Relaxed surfaces of RuAl3Ge2 (Pbcn)

Miller indices refer to the conventional cell with roughly a = 6.3 Å, b = 6.3 Å, c = 9.9 Å. A slab's termination, or an adsorbate's site, needn't be the most stable one. Unless it was free, the lattice is the bulk crystal's, which may come from another functional.

A (110) slab (24 Al, 16 Ge and 8 Ru atoms), relaxed in RPBE with the first 24 atoms held:
48
Lattice="9.084 0 0 0 9.892 0 0 0 22.1759" pbc="T T F"
Al 4.475 0 9.505
Al 9.017 0 9.505
Ru 4.45 2.473 9.48
Ru 8.992 2.473 9.48
Al 4.475 4.946 9.505
Al 9.017 4.946 9.505
Ru 4.499 7.419 9.53
Ru 9.041 7.419 9.53
Ge 2.193 1.371 10.424
Ge 6.735 3.575 10.424
Al 6.763 6.413 10.407
Al 2.221 8.425 10.407
Ge 5.377 1.371 11.772
Al 8.098 1.467 11.752
Al 3.556 3.479 11.752
Ge 0.835 3.575 11.772
Ge 3.539 6.317 11.779
Al 0.818 6.413 11.8
Al 5.36 8.425 11.8
Ge 8.081 8.521 11.779
Al 2.152 1.467 13.145
Al 6.694 3.479 13.145
Ge 6.722 6.317 13.128
Ge 2.18 8.521 13.128
Ge 0.741 1.466 6.995
Ge 5.283 3.48 6.995
Ge 8.238 6.456 7.043
Ge 3.696 8.382 7.043
Al 3.481 1.378 7.286
Al 8.023 3.568 7.286
Al 5.487 6.351 7.304
Al 0.945 8.487 7.304
Ge 2.243 6.377 8.509
Ge 6.785 8.461 8.509
Al 6.712 1.522 8.636
Al 2.17 3.424 8.636
Ru 4.422 2.489 13.923
Ru 8.964 2.457 13.923
Ru 4.46 7.438 13.942
Ru 9.002 7.4 13.942
Al 4.375 0.013 14.218
Al 8.917 4.933 14.218
Al 4.545 4.952 14.236
Al 0.003 9.886 14.236
Al 2.177 6.321 14.596
Al 6.719 8.517 14.596
Ge 6.75 1.44 14.801
Ge 2.208 3.506 14.801

A (110) slab (24 Al, 16 Ge and 8 Ru atoms), relaxed in RPBE with the first 24 atoms held:
48
Lattice="9.084 0 0 0 9.892 0 0 0 22.1759" pbc="T T F"
Ge 0.741 1.466 5.745
Ge 5.283 3.48 5.745
Ge 8.238 6.456 5.793
Ge 3.696 8.382 5.793
Al 3.481 1.378 6.036
Al 8.023 3.568 6.036
Al 5.487 6.351 6.054
Al 0.945 8.487 6.054
Ge 2.243 6.377 7.259
Ge 6.785 8.461 7.259
Al 6.712 1.522 7.386
Al 2.17 3.424 7.386
Ru 4.45 2.473 8.23
Ru 8.992 2.473 8.23
Al 4.475 0 8.255
Al 9.017 0 8.255
Al 4.475 4.946 8.255
Al 9.017 4.946 8.255
Ru 4.499 7.419 8.28
Ru 9.041 7.419 8.28
Ge 2.193 1.371 9.174
Ge 6.735 3.575 9.174
Al 6.763 6.413 9.157
Al 2.221 8.425 9.157
Ge 5.397 1.371 10.523
Al 8.106 1.457 10.515
Al 3.564 3.489 10.515
Ge 0.855 3.575 10.523
Ge 3.534 6.301 10.525
Al 0.803 6.396 10.531
Al 5.345 8.442 10.531
Ge 8.076 8.537 10.525
Al 2.174 1.395 11.894
Al 6.716 3.551 11.894
Ge 6.737 6.263 11.954
Ge 2.195 8.575 11.954
Ru 4.441 2.485 12.669
Ru 8.983 2.461 12.669
Ru 4.471 7.434 12.687
Ru 9.013 7.404 12.687
Al 4.413 0.011 12.97
Al 9.079 0.001 13
Al 4.537 4.945 13
Al 8.955 4.935 12.97
Al 2.192 6.327 13.317
Al 6.734 8.511 13.317
Ge 6.76 1.48 13.534
Ge 2.218 3.466 13.534

A (110) slab with Cl added as an adsorbate (24 Al, 1 Cl, 16 Ge and 8 Ru atoms), relaxed in RPBE with the first 24 atoms held:
49
Lattice="9.084 0 0 0 9.892 0 0 0 22.1759" pbc="T T F"
Ge 6.75 1.44 6.125
Ge 2.208 3.506 6.125
Al 2.177 6.321 6.33
Al 6.719 8.517 6.33
Al 4.375 0.013 6.708
Al 8.917 4.933 6.708
Al 4.545 4.952 6.69
Al 0.003 9.886 6.69
Ru 4.422 2.489 7.003
Ru 8.964 2.457 7.003
Ru 4.46 7.438 6.984
Ru 9.002 7.4 6.984
Al 2.152 1.467 7.781
Al 6.694 3.479 7.781
Ge 6.722 6.317 7.798
Ge 2.18 8.521 7.798
Ge 3.539 6.317 9.147
Al 0.818 6.413 9.126
Al 5.36 8.425 9.126
Ge 8.081 8.521 9.147
Ge 5.377 1.371 9.153
Al 8.098 1.467 9.174
Al 3.556 3.479 9.174
Ge 0.835 3.575 9.153
Ge 2.195 1.291 10.497
Ge 6.749 3.59 10.459
Al 6.758 6.433 10.498
Al 2.22 8.411 10.507
Ru 4.452 2.458 11.423
Ru 4.488 7.398 11.375
Ru 9.035 7.416 11.355
Al 9.006 9.874 11.367
Al 4.641 4.915 11.531
Al 8.893 4.979 11.544
Ru 8.983 2.47 11.563
Al 4.38 9.84 11.57
Al 2.203 3.53 12.078
Al 6.693 1.511 12.249
Ge 2.246 6.338 12.298
Ge 6.777 8.455 12.395
Ge 1.049 1.256 13.566
Al 0.931 8.378 13.607
Al 3.681 1.529 13.729
Al 7.941 3.582 13.734
Al 5.384 6.424 13.695
Ge 5.297 3.562 13.948
Ge 8.137 6.549 13.879
Ge 3.629 8.369 13.91
Cl 8.913 3.043 15.657

A (110) slab with Cl added as an adsorbate (24 Al, 1 Cl, 16 Ge and 8 Ru atoms), relaxed in RPBE with the first 24 atoms held:
49
Lattice="9.084 0 0 0 9.892 0 0 0 22.1759" pbc="T T F"
Ge 0.741 1.466 5.745
Ge 5.283 3.48 5.745
Ge 8.238 6.456 5.793
Ge 3.696 8.382 5.793
Al 3.481 1.378 6.036
Al 8.023 3.568 6.036
Al 5.487 6.351 6.054
Al 0.945 8.487 6.054
Ge 2.243 6.377 7.259
Ge 6.785 8.461 7.259
Al 6.712 1.522 7.386
Al 2.17 3.424 7.386
Ru 4.45 2.473 8.23
Ru 8.992 2.473 8.23
Al 4.475 0 8.255
Al 9.017 0 8.255
Al 4.475 4.946 8.255
Al 9.017 4.946 8.255
Ru 4.499 7.419 8.28
Ru 9.041 7.419 8.28
Ge 2.193 1.371 9.174
Ge 6.735 3.575 9.174
Al 6.763 6.413 9.157
Al 2.221 8.425 9.157
Ge 5.414 1.372 10.516
Al 8.113 1.465 10.511
Al 3.545 3.466 10.5
Ge 0.867 3.586 10.51
Ge 3.52 6.326 10.528
Al 0.804 6.404 10.532
Al 5.35 8.436 10.531
Ge 8.073 8.53 10.524
Al 2.176 1.348 11.859
Al 6.719 3.564 11.92
Ge 6.736 6.225 12.005
Ge 2.195 8.493 12.056
Ru 8.998 2.449 12.662
Ru 4.435 2.468 12.655
Ru 4.481 7.429 12.687
Ru 9.003 7.404 12.687
Al 4.411 4.94 12.895
Al 9.064 4.931 12.88
Al 4.396 0.005 12.969
Al 9.078 0.002 12.974
Al 6.732 8.526 13.262
Ge 6.757 1.486 13.533
Ge 2.21 3.369 13.562
Al 2.202 6.45 13.782
Cl 2.131 6.703 15.936

A (110) slab with Cl added as an adsorbate (24 Al, 1 Cl, 16 Ge and 8 Ru atoms), relaxed in RPBE with the first 24 atoms held:
49
Lattice="9.084 0 0 0 9.892 0 0 0 22.1759" pbc="T T F"
Ge 0.741 1.466 5.745
Ge 5.283 3.48 5.745
Ge 8.238 6.456 5.793
Ge 3.696 8.382 5.793
Al 3.481 1.378 6.036
Al 8.023 3.568 6.036
Al 5.487 6.351 6.054
Al 0.945 8.487 6.054
Ge 2.243 6.377 7.259
Ge 6.785 8.461 7.259
Al 6.712 1.522 7.386
Al 2.17 3.424 7.386
Ru 4.45 2.473 8.23
Ru 8.992 2.473 8.23
Al 4.475 0 8.255
Al 9.017 0 8.255
Al 4.475 4.946 8.255
Al 9.017 4.946 8.255
Ru 4.499 7.419 8.28
Ru 9.041 7.419 8.28
Ge 2.193 1.371 9.174
Ge 6.735 3.575 9.174
Al 6.763 6.413 9.157
Al 2.221 8.425 9.157
Ge 5.402 1.39 10.515
Al 8.091 1.442 10.504
Al 3.545 3.486 10.515
Ge 0.854 3.57 10.496
Ge 3.538 6.316 10.522
Al 0.823 6.406 10.538
Al 5.361 8.443 10.536
Ge 8.092 8.48 10.553
Al 2.176 1.384 11.899
Al 6.701 3.536 11.901
Ge 6.725 6.25 11.946
Ge 2.206 8.521 11.957
Ru 8.969 2.439 12.656
Ru 4.427 2.484 12.674
Ru 4.474 7.426 12.69
Al 9.008 4.907 12.769
Ru 9.017 7.395 12.75
Al 9.054 -0.001 12.908
Al 4.404 0.004 13.001
Al 4.518 4.941 12.993
Al 6.71 8.491 13.343
Ge 6.748 1.485 13.556
Ge 2.199 3.46 13.555
Al 2.247 6.356 13.551
Cl 0.934 7.039 15.263

A (110) slab (24 Al, 16 Ge and 8 Ru atoms), relaxed in RPBE with the first 24 atoms held:
48
Lattice="9.084 0 0 0 9.892 0 0 0 22.1759" pbc="T T F"
Ge 6.75 1.44 6.125
Ge 2.208 3.506 6.125
Al 2.177 6.321 6.33
Al 6.719 8.517 6.33
Al 4.375 0.013 6.708
Al 8.917 4.933 6.708
Al 4.545 4.952 6.69
Al 0.003 9.886 6.69
Ru 4.422 2.489 7.003
Ru 8.964 2.457 7.003
Ru 4.46 7.438 6.984
Ru 9.002 7.4 6.984
Al 2.152 1.467 7.781
Al 6.694 3.479 7.781
Ge 6.722 6.317 7.798
Ge 2.18 8.521 7.798
Ge 3.539 6.317 9.147
Al 0.818 6.413 9.126
Al 5.36 8.425 9.126
Ge 8.081 8.521 9.147
Ge 5.377 1.371 9.153
Al 8.098 1.467 9.174
Al 3.556 3.479 9.174
Ge 0.835 3.575 9.153
Ge 2.18 1.327 10.525
Ge 6.724 3.606 10.46
Al 6.756 6.424 10.518
Al 2.218 8.402 10.506
Ru 4.437 2.45 11.444
Al 9.044 4.987 11.376
Ru 4.481 7.393 11.379
Ru 9.034 7.427 11.357
Al 9.047 9.887 11.378
Al 4.399 9.833 11.475
Ru 8.945 2.487 11.564
Al 4.607 4.911 11.553
Al 6.688 1.422 12.203
Al 2.191 3.493 12.2
Ge 2.251 6.337 12.346
Ge 6.774 8.453 12.378
Al 7.531 3.894 13.316
Ge 0.93 1.257 13.644
Al 0.974 8.418 13.575
Al 3.578 1.382 13.656
Al 5.37 6.439 13.695
Ge 8.137 6.57 13.856
Ge 3.666 8.424 13.895
Ge 5.083 3.584 14.05

A (110) slab with OH added as an adsorbate (24 Al, 16 Ge, 1 H, 1 O and 8 Ru atoms), relaxed in RPBE with the first 24 atoms held:
50
Lattice="9.084 0 0 0 9.892 0 0 0 22.1759" pbc="T T F"
Ge 6.75 1.44 6.125
Ge 2.208 3.506 6.125
Al 2.177 6.321 6.33
Al 6.719 8.517 6.33
Al 4.375 0.013 6.708
Al 8.917 4.933 6.708
Al 4.545 4.952 6.69
Al 0.003 9.886 6.69
Ru 4.422 2.489 7.003
Ru 8.964 2.457 7.003
Ru 4.46 7.438 6.984
Ru 9.002 7.4 6.984
Al 2.152 1.467 7.781
Al 6.694 3.479 7.781
Ge 6.722 6.317 7.798
Ge 2.18 8.521 7.798
Ge 3.539 6.317 9.147
Al 0.818 6.413 9.126
Al 5.36 8.425 9.126
Ge 8.081 8.521 9.147
Ge 5.377 1.371 9.153
Al 8.098 1.467 9.174
Al 3.556 3.479 9.174
Ge 0.835 3.575 9.153
Ge 6.743 3.601 10.449
Ge 2.198 1.293 10.47
Al 6.76 6.434 10.5
Al 2.222 8.402 10.51
Ru 4.448 2.455 11.435
Ru 4.491 7.393 11.377
Ru 9.038 7.422 11.37
Al 9.028 9.88 11.382
Ru 8.981 2.471 11.528
Al 4.638 4.912 11.548
Al 8.898 4.981 11.538
Al 4.358 9.836 11.575
Al 2.195 3.518 12.076
Al 6.693 1.48 12.193
Ge 2.248 6.338 12.31
Ge 6.777 8.454 12.382
Ge 0.99 1.337 13.639
Al 0.917 8.391 13.626
Al 3.653 1.541 13.733
Al 7.927 3.543 13.691
Al 5.397 6.436 13.7
Ge 8.149 6.524 13.892
Ge 3.618 8.362 13.907
Ge 5.295 3.561 13.968
O 8.964 2.758 14.99
H 8.628 2.479 15.857

A (110) slab with OH added as an adsorbate (24 Al, 16 Ge, 1 H, 1 O and 8 Ru atoms), relaxed in RPBE with the first 24 atoms held:
50
Lattice="9.084 0 0 0 9.892 0 0 0 22.1759" pbc="T T F"
Ge 0.741 1.466 5.745
Ge 5.283 3.48 5.745
Ge 8.238 6.456 5.793
Ge 3.696 8.382 5.793
Al 3.481 1.378 6.036
Al 8.023 3.568 6.036
Al 5.487 6.351 6.054
Al 0.945 8.487 6.054
Ge 2.243 6.377 7.259
Ge 6.785 8.461 7.259
Al 6.712 1.522 7.386
Al 2.17 3.424 7.386
Ru 4.45 2.473 8.23
Ru 8.992 2.473 8.23
Al 4.475 0 8.255
Al 9.017 0 8.255
Al 4.475 4.946 8.255
Al 9.017 4.946 8.255
Ru 4.499 7.419 8.28
Ru 9.041 7.419 8.28
Ge 2.193 1.371 9.174
Ge 6.735 3.575 9.174
Al 6.763 6.413 9.157
Al 2.221 8.425 9.157
Ge 5.404 1.376 10.536
Al 8.138 1.449 10.529
Al 3.53 3.464 10.518
Ge 0.85 3.585 10.54
Ge 3.518 6.337 10.53
Al 0.791 6.397 10.533
Al 5.368 8.435 10.543
Ge 8.092 8.563 10.531
Al 2.169 1.271 11.732
Al 6.721 3.555 11.94
Ge 6.742 6.194 11.907
Ge 2.202 8.49 11.964
Ru 9.039 2.43 12.726
Ru 4.38 2.454 12.703
Ru 4.456 7.421 12.702
Ru 9.039 7.392 12.697
Al 4.431 4.945 12.895
Al 9.029 4.935 12.926
Al 0 9.855 13.061
Al 4.403 9.865 13.052
Al 6.735 8.44 13.307
Ge 6.757 1.459 13.504
Ge 2.188 2.871 13.728
Al 2.188 6.763 13.937
O 2.137 6.49 15.654
H 2.955 6.483 16.17

A (110) slab (24 Al, 16 Ge and 8 Ru atoms), relaxed in RPBE with the first 24 atoms held:
48
Lattice="9.084 0 0 0 9.892 0 0 0 22.1759" pbc="T T F"
Ge 6.75 1.44 6.125
Ge 2.208 3.506 6.125
Al 2.177 6.321 6.33
Al 6.719 8.517 6.33
Al 4.375 0.013 6.708
Al 8.917 4.933 6.708
Al 4.545 4.952 6.69
Al 0.003 9.886 6.69
Ru 4.422 2.489 7.003
Ru 8.964 2.457 7.003
Ru 4.46 7.438 6.984
Ru 9.002 7.4 6.984
Al 2.152 1.467 7.781
Al 6.694 3.479 7.781
Ge 6.722 6.317 7.798
Ge 2.18 8.521 7.798
Ge 3.539 6.317 9.147
Al 0.818 6.413 9.126
Al 5.36 8.425 9.126
Ge 8.081 8.521 9.147
Ge 5.377 1.371 9.153
Al 8.098 1.467 9.174
Al 3.556 3.479 9.174
Ge 0.835 3.575 9.153
Ge 2.194 1.324 10.453
Ge 6.736 3.627 10.451
Al 6.758 6.424 10.507
Al 2.216 8.414 10.506
Ru 4.427 2.45 11.429
Ru 8.969 2.498 11.43
Ru 4.492 7.388 11.366
Ru 9.034 7.45 11.366
Al 0.067 0.045 11.58
Al 4.608 4.902 11.58
Al 8.905 5.003 11.569
Al 4.364 9.835 11.574
Al 6.695 1.483 12.148
Al 2.153 3.471 12.152
Ge 2.243 6.362 12.341
Ge 6.784 8.477 12.338
Al 3.449 1.502 13.674
Al 7.995 3.445 13.677
Al 5.459 6.425 13.684
Al 0.916 8.416 13.681
Ge 8.185 6.49 13.906
Ge 3.642 8.349 13.91
Ge 0.744 1.48 13.969
Ge 5.288 3.467 13.966
